Relaxed surfaces of Dy3Lu2Te7 (C2/m)

Miller indices refer to the conventional cell with roughly a = 14.1 Å, b = 4.2 Å, c = 12.9 Å, beta = 104.5°. A slab's termination, or an adsorbate's site, needn't be the most stable one. Unless it was free, the lattice is the bulk crystal's, which may come from another functional.

A (31-1) slab (12 Dy, 8 Lu and 28 Te atoms), relaxed in r2SCAN:
48
Lattice="9.4778 0 0 4.2641 12.6714 0 0 0 26.7754" pbc="T T F"
Te 5.804 2.97 7.359
Te 9.683 4.753 8.343
Te 9.775 0.967 8.367
Dy 2.883 2.931 8.353
Te 3.847 6.163 8.568
Lu 6.765 5.435 8.693
Dy 6.78 0.491 8.792
Te 8.081 12.498 8.768
Te 7.728 8.347 8.981
Lu 10.666 7.477 9.187
Te 12.002 10.261 9.366
Dy 5.572 10.926 9.688
Dy 9.362 2.838 10.936
Te 2.924 3.214 11.246
Te 6.909 4.923 11.557
Lu 4.035 5.918 11.592
Te 6.87 1.14 11.656
Dy 3.908 0.441 11.767
Te 10.762 6.912 11.955
Lu 7.915 7.81 11.972
Te 5.182 12.614 12.085
Te 5.041 8.727 12.162
Dy 12.144 10.833 12.544
Te 9.096 10.438 12.753
Te 9.612 3.453 14.022
Dy 6.563 3.058 14.232
Te 4.188 5.165 14.614
Te 4.047 1.278 14.691
Lu 10.792 6.081 14.803
Te 7.945 6.98 14.82
Dy 1.057 0.779 15.008
Te 7.573 0.079 15.12
Lu 5.195 7.973 15.184
Te 11.798 8.969 15.219
Te 6.305 10.677 15.529
Dy 9.345 11.053 15.839
Dy 3.657 2.965 17.088
Te 6.705 3.63 17.409
Lu 8.041 6.414 17.588
Te 10.979 5.544 17.794
Dy 7.663 0.729 17.983
Te 1.149 1.393 18.008
Lu 11.943 8.456 18.082
Te 5.382 7.729 18.207
Te 4.668 0.253 18.408
Te 9.024 9.138 18.433
Dy 6.346 10.96 18.422
Te 12.903 10.921 19.416

A (001) slab (3 Dy, 2 Lu and 7 Te atoms), relaxed in r2SCAN with the first 4 atoms held:
12
Lattice="4.2048 0 0 -2.1024 7.0746 0 0 0 26.2422" pbc="T T F"
Te 0 4.819 11.319
Te 0 1.22 13.05
Dy 2.102 3.453 13.437
Te 0 4.964 15.186
Te 2.102 5.362 7.667
Lu 0 3.599 8.677
Te 2.102 1.54 9.203
Lu 2.102 6.819 10.319
Dy 2.102 7.026 15.963
Te 2.102 1.968 16.752
Dy 0 3.854 17.888
Te 2.102 5.759 18.792

A (101) slab (9 Dy, 6 Lu and 21 Te atoms), relaxed in r2SCAN with the first 12 atoms held:
36
Lattice="4.2048 0 0 0 21.4905 0 0 0 27.1503" pbc="T T F"
Te 2.102 20.151 11.829
Te 0 2.61 12.059
Te 0 6.539 12.774
Lu 2.102 8.687 13.257
Dy 2.102 17.301 13.466
Dy 0 0 13.575
Te 0 10.745 13.575
Dy 2.102 4.189 13.684
Lu 2.102 12.804 13.893
Te 0 14.952 14.376
Te 0 18.88 15.092
Te 2.102 1.34 15.322
Te 2.102 18.429 7.775
Te 0 13.786 7.951
Te 2.102 0.938 8.566
Te 2.102 5.174 8.943
Dy 2.102 15.701 9.071
Lu 0 2.917 9.187
Dy 0 19.833 9.426
Lu 0 7.113 9.921
Te 2.102 9.303 10.028
Dy 0 11.718 10.225
Te 0 17.066 11.068
Te 2.102 13.579 11.216
Te 2.102 7.912 15.935
Te 0 4.425 16.082
Dy 0 9.772 16.926
Te 2.102 12.187 17.122
Lu 0 14.378 17.229
Dy 0 1.658 17.724
Lu 0 18.574 17.963
Dy 2.102 5.79 18.079
Te 2.102 16.317 18.207
Te 2.102 20.553 18.585
Te 0 7.705 19.199
Te 2.102 3.061 19.376

A (20-3) slab (18 Dy, 12 Lu and 42 Te atoms), relaxed in r2SCAN with the first 26 atoms held:
72
Lattice="8.4095 0 0 2.1024 21.9805 0 0 0 27.5381" pbc="T T F"
Te 2.102 18.497 11.736
Te 6.307 18.497 11.736
Te 4.205 14.83 12.082
Te 8.41 14.83 12.082
Te 2.102 10.99 12.664
Te 6.307 10.99 12.664
Te 2.102 6.699 13.068
Te 6.307 6.699 13.068
Dy 4.205 8.941 13.631
Dy 8.41 8.941 13.631
Lu 4.205 17.529 13.58
Lu 8.41 17.529 13.58
Dy 4.205 4.612 13.769
Dy 8.41 4.612 13.769
Dy 4.205 0.284 13.907
Dy 8.41 0.284 13.907
Lu 2.102 13.676 13.958
Lu 6.307 13.676 13.958
Te 2.102 2.526 14.47
Te 6.307 2.526 14.47
Te 4.205 20.215 14.874
Te 8.41 20.215 14.874
Te 2.102 16.376 15.456
Te 6.307 16.376 15.456
Te 4.205 12.708 15.802
Te 8.41 12.708 15.802
Te 6.307 2.858 8.077
Te 2.096 20.706 8.067
Te 6.313 20.707 8.067
Te 8.406 16.627 8.38
Te 4.208 16.676 8.438
Te 4.183 12.556 8.885
Te 8.433 12.551 8.888
Lu 4.433 1.182 9.649
Lu 8.181 1.182 9.649
Lu 8.409 19.304 9.641
Te 4.279 8.246 9.688
Te 8.335 8.246 9.693
Dy 2.102 10.477 9.747
Dy 6.308 10.564 9.736
Dy 2.11 14.892 9.687
Dy 6.299 14.88 9.683
Lu 4.205 19.411 9.691
Dy 6.307 5.688 10.057
Dy 2.103 6.215 10.223
Te 3.993 3.932 10.826
Te 8.622 3.932 10.826
Te 2.102 0.182 11.404
Te 6.307 0.017 11.561
Te 6.307 9.207 15.977
Te 2.102 9.043 16.134
Te 3.993 5.292 16.712
Te 8.621 5.292 16.712
Dy 2.102 3.01 17.316
Dy 6.307 3.537 17.481
Te 4.279 0.979 17.845
Lu 2.102 11.795 17.847
Dy 8.408 20.641 17.802
Dy 4.205 20.728 17.791
Te 8.335 0.979 17.85
Lu 4.433 8.043 17.889
Lu 8.181 8.043 17.889
Lu 6.308 11.902 17.897
Dy 4.197 16.313 17.851
Dy 8.418 16.326 17.855
Te 2.124 18.649 18.653
Te 6.284 18.654 18.65
Te 2.099 14.53 19.1
Te 6.311 14.579 19.158
Te 6.307 6.367 19.461
Te 4.211 10.5 19.471
Te 8.403 10.499 19.471

A (001) slab (3 Dy, 2 Lu and 7 Te atoms), relaxed in r2SCAN with the first 4 atoms held:
12
Lattice="4.2048 0 0 -2.1024 7.0746 0 0 0 26.2238" pbc="T T F"
Te 2.102 1.618 11.612
Lu 2.102 6.841 12.565
Te 0 4.819 13.437
Te 0 1.22 15.167
Te 0 2.333 7.868
Dy 2.103 0.504 8.889
Te 2.103 5.505 9.714
Lu 0 3.568 10.628
Dy 2.102 3.324 16.062
Te 0 5.023 17.457
Dy 0 0.087 17.872
Te 2.102 1.942 18.806

A (20-3) slab (9 Dy, 6 Lu and 21 Te atoms), relaxed in r2SCAN with the first 12 atoms held:
36
Lattice="4.2048 0 0 2.1024 21.9805 0 0 0 27.1917" pbc="T T F"
Te 2.102 18.497 11.736
Te 4.205 14.83 12.082
Te 2.102 10.99 12.664
Te 2.102 6.699 13.068
Dy 4.205 8.941 13.631
Lu 4.205 17.529 13.58
Dy 4.205 4.612 13.769
Dy 4.205 0.284 13.907
Lu 2.102 13.676 13.958
Te 2.102 2.526 14.47
Te 4.205 20.215 14.874
Te 2.102 16.376 15.456
Te 2.102 3.107 8.003
Te 2.102 20.677 8.019
Te 4.205 16.624 8.469
Te 4.205 12.415 8.936
Lu 4.205 1.398 9.278
Te 4.205 8.054 9.71
Dy 2.102 14.845 9.68
Lu 4.205 19.456 9.671
Dy 2.102 10.367 9.761
Dy 2.102 5.594 10.017
Te 4.205 3.746 11.084
Te 2.102 0.153 11.418
Te 2.102 9.259 15.909
Te 4.205 13.026 16.036
Te 4.205 5.137 17.23
Dy 2.102 2.921 17.372
Lu 4.205 8.112 17.486
Te 4.205 0.742 17.846
Dy 4.205 15.995 17.834
Dy 4.205 20.467 17.817
Lu 2.102 11.795 17.928
Te 2.102 18.427 18.659
Te 2.102 14.393 19.321
Te 4.205 10.259 19.424

A (310) slab (12 Dy, 8 Lu and 28 Te atoms), relaxed in r2SCAN with the first 17 atoms held:
48
Lattice="9.4778 0 0 -2.4156 12.8153 0 0 0 27.3643" pbc="T T F"
Te 5.175 9.43 11.437
Dy -1.237 9.825 11.42
Te 0.285 3.912 11.788
Lu 6.854 4.734 12.155
Te 4.073 5.617 12.647
Lu 1.291 6.499 13.139
Te 7.861 7.321 13.506
Dy -0.095 1.408 13.875
Te 2.971 1.803 13.858
Te 4.44 12.404 14.137
Dy 1.466 11.76 14.194
Te -1.508 11.116 14.252
Te 2.377 8.902 14.531
Dy 5.443 9.297 14.514
Te 6.965 3.385 14.882
Lu 4.056 4.207 15.249
Te 1.275 5.089 15.741
Te 8.555 2.964 7.344
Te 2.938 1.031 7.745
Te 4.108 12.303 7.951
Dy 0.003 0.169 8.17
Te -1.444 10.119 8.24
Dy 5.645 2.724 8.265
Dy 1.346 11.105 8.467
Te 3.026 4.555 8.63
Lu 0.109 5.084 9.141
Te 6.701 5.827 9.3
Lu 4.052 6.905 10.165
Te 1.141 7.806 10.273
Dy 2.637 2.024 10.759
Te 0.169 0.156 11.09
Te 5.698 2.251 11.121
Dy 4.285 12.253 11.053
Te 1.277 11.703 11.251
Lu 8.032 6.031 16.334
Te 5.093 6.828 16.455
Dy 6.521 0.719 16.835
Te 0.091 1.295 17.173
Dy -1.386 11.191 17.17
Te 1.593 11.746 17.352
Dy 2.512 8.682 17.502
Te 5.123 10.554 17.506
Te -0.504 8.422 17.767
Te 4.123 2.743 17.927
Lu 1.291 3.949 18.316
Lu 5.169 5.266 18.857
Te 7.975 4.628 19.046
Te 2.612 6.319 19.724
